Relaxed surfaces of Sc3SiN2 (P63/mmc)

Miller indices refer to the conventional cell with roughly a = 3.2 Å, c = 18.7 Å. A slab's termination, or an adsorbate's site, needn't be the most stable one. Unless it was free, the lattice is the bulk crystal's, which may come from another functional.

A (10-10) slab with O added as an adsorbate (24 N, 1 O, 36 Sc and 12 Si atoms), relaxed in r2SCAN with the first 56 atoms held:
73
Lattice="6.4103 0 0 0 18.6053 0 0 0 26.003" pbc="T T F"
Si 0 4.651 6.748
Si 3.205 4.651 6.748
Sc 1.603 2.379 7.19
Sc 4.808 2.379 7.19
Sc 1.603 6.924 7.19
Sc 4.808 6.924 7.19
N 0 1.276 8.065
N 3.205 1.276 8.065
N 0 8.027 8.065
N 3.205 8.027 8.065
Si 1.603 4.651 8.748
Si 4.808 4.651 8.748
Sc 1.603 9.333 9.083
Sc 4.808 9.333 9.083
Sc 1.603 18.575 9.083
Sc 4.808 18.575 9.083
Sc 0 2.506 9.901
Sc 3.205 2.506 9.901
Sc 0 6.797 9.901
Sc 3.205 6.797 9.901
N 0 10.631 9.901
N 3.205 10.631 9.901
N 0 17.277 9.901
N 3.205 17.277 9.901
N 1.603 1.328 10.826
N 4.808 1.328 10.826
N 1.603 7.975 10.826
N 4.808 7.975 10.826
Sc 1.603 11.808 10.826
Sc 4.808 11.808 10.826
Sc 1.603 16.1 10.826
Sc 4.808 16.1 10.826
Sc 0 0 11.751
Sc 3.205 0 11.751
Si 0 4.651 11.751
Si 3.205 4.651 11.751
Sc 0 9.303 11.751
Sc 3.205 9.303 11.751
Si 0 13.954 11.751
Si 3.205 13.954 11.751
Sc 1.603 2.506 12.677
Sc 4.808 2.506 12.677
Sc 1.603 6.797 12.677
Sc 4.808 6.797 12.677
N 1.603 10.631 12.677
N 4.808 10.631 12.677
N 1.603 17.277 12.677
N 4.808 17.277 12.677
N 0 1.328 13.602
N 3.205 1.328 13.602
N 0 7.975 13.602
N 3.205 7.975 13.602
Sc 0 11.808 13.602
Sc 3.205 11.808 13.602
Sc 0 16.1 13.602
Sc 3.205 16.1 13.602
Sc 1.602 0.033 14.419
Sc 4.808 0.033 14.419
Sc 1.606 9.277 14.424
Sc 4.804 9.277 14.424
Si 1.472 13.955 14.78
Si 4.939 13.955 14.78
N 0 10.571 15.392
N 0 17.34 15.441
N 3.205 17.351 15.445
N 3.205 10.565 15.45
Sc 1.56 11.678 16.345
Sc 4.851 11.678 16.345
Sc 1.611 16.246 16.311
Sc 4.799 16.246 16.311
Si 3.205 13.972 16.636
Si 0 14.082 16.831
O 0 12.543 17.526

A (10-10) slab (24 N, 36 Sc and 12 Si atoms), relaxed in r2SCAN with the first 56 atoms held:
72
Lattice="6.4103 0 0 0 18.6053 0 0 0 26.003" pbc="T T F"
Si 0 4.651 6.748
Si 3.205 4.651 6.748
Sc 1.603 2.379 7.19
Sc 4.808 2.379 7.19
Sc 1.603 6.924 7.19
Sc 4.808 6.924 7.19
N 0 1.276 8.065
N 3.205 1.276 8.065
N 0 8.027 8.065
N 3.205 8.027 8.065
Si 1.603 4.651 8.748
Si 4.808 4.651 8.748
Sc 1.603 9.333 9.083
Sc 4.808 9.333 9.083
Sc 1.603 18.575 9.083
Sc 4.808 18.575 9.083
Sc 0 2.506 9.901
Sc 3.205 2.506 9.901
Sc 0 6.797 9.901
Sc 3.205 6.797 9.901
N 0 10.631 9.901
N 3.205 10.631 9.901
N 0 17.277 9.901
N 3.205 17.277 9.901
N 1.603 1.328 10.826
N 4.808 1.328 10.826
N 1.603 7.975 10.826
N 4.808 7.975 10.826
Sc 1.603 11.808 10.826
Sc 4.808 11.808 10.826
Sc 1.603 16.1 10.826
Sc 4.808 16.1 10.826
Sc 0 0 11.751
Sc 3.205 0 11.751
Si 0 4.651 11.751
Si 3.205 4.651 11.751
Sc 0 9.303 11.751
Sc 3.205 9.303 11.751
Si 0 13.954 11.751
Si 3.205 13.954 11.751
Sc 1.603 2.506 12.677
Sc 4.808 2.506 12.677
Sc 1.603 6.797 12.677
Sc 4.808 6.797 12.677
N 1.603 10.631 12.677
N 4.808 10.631 12.677
N 1.603 17.277 12.677
N 4.808 17.277 12.677
N 0 1.328 13.602
N 3.205 1.328 13.602
N 0 7.975 13.602
N 3.205 7.975 13.602
Sc 0 11.808 13.602
Sc 3.205 11.808 13.602
Sc 0 16.1 13.602
Sc 3.205 16.1 13.602
Sc 1.602 0.03 14.419
Sc 4.808 0.03 14.419
Sc 1.602 9.272 14.419
Sc 4.808 9.272 14.419
Si 1.586 13.953 14.77
Si 4.825 13.953 14.77
N 0 10.575 15.438
N 3.205 10.578 15.437
N 0 17.332 15.438
N 3.205 17.33 15.437
Sc 1.602 11.68 16.311
Sc 4.808 11.68 16.311
Sc 1.602 16.227 16.311
Sc 4.808 16.227 16.311
Si 3.205 13.953 16.731
Si 0 13.953 16.76
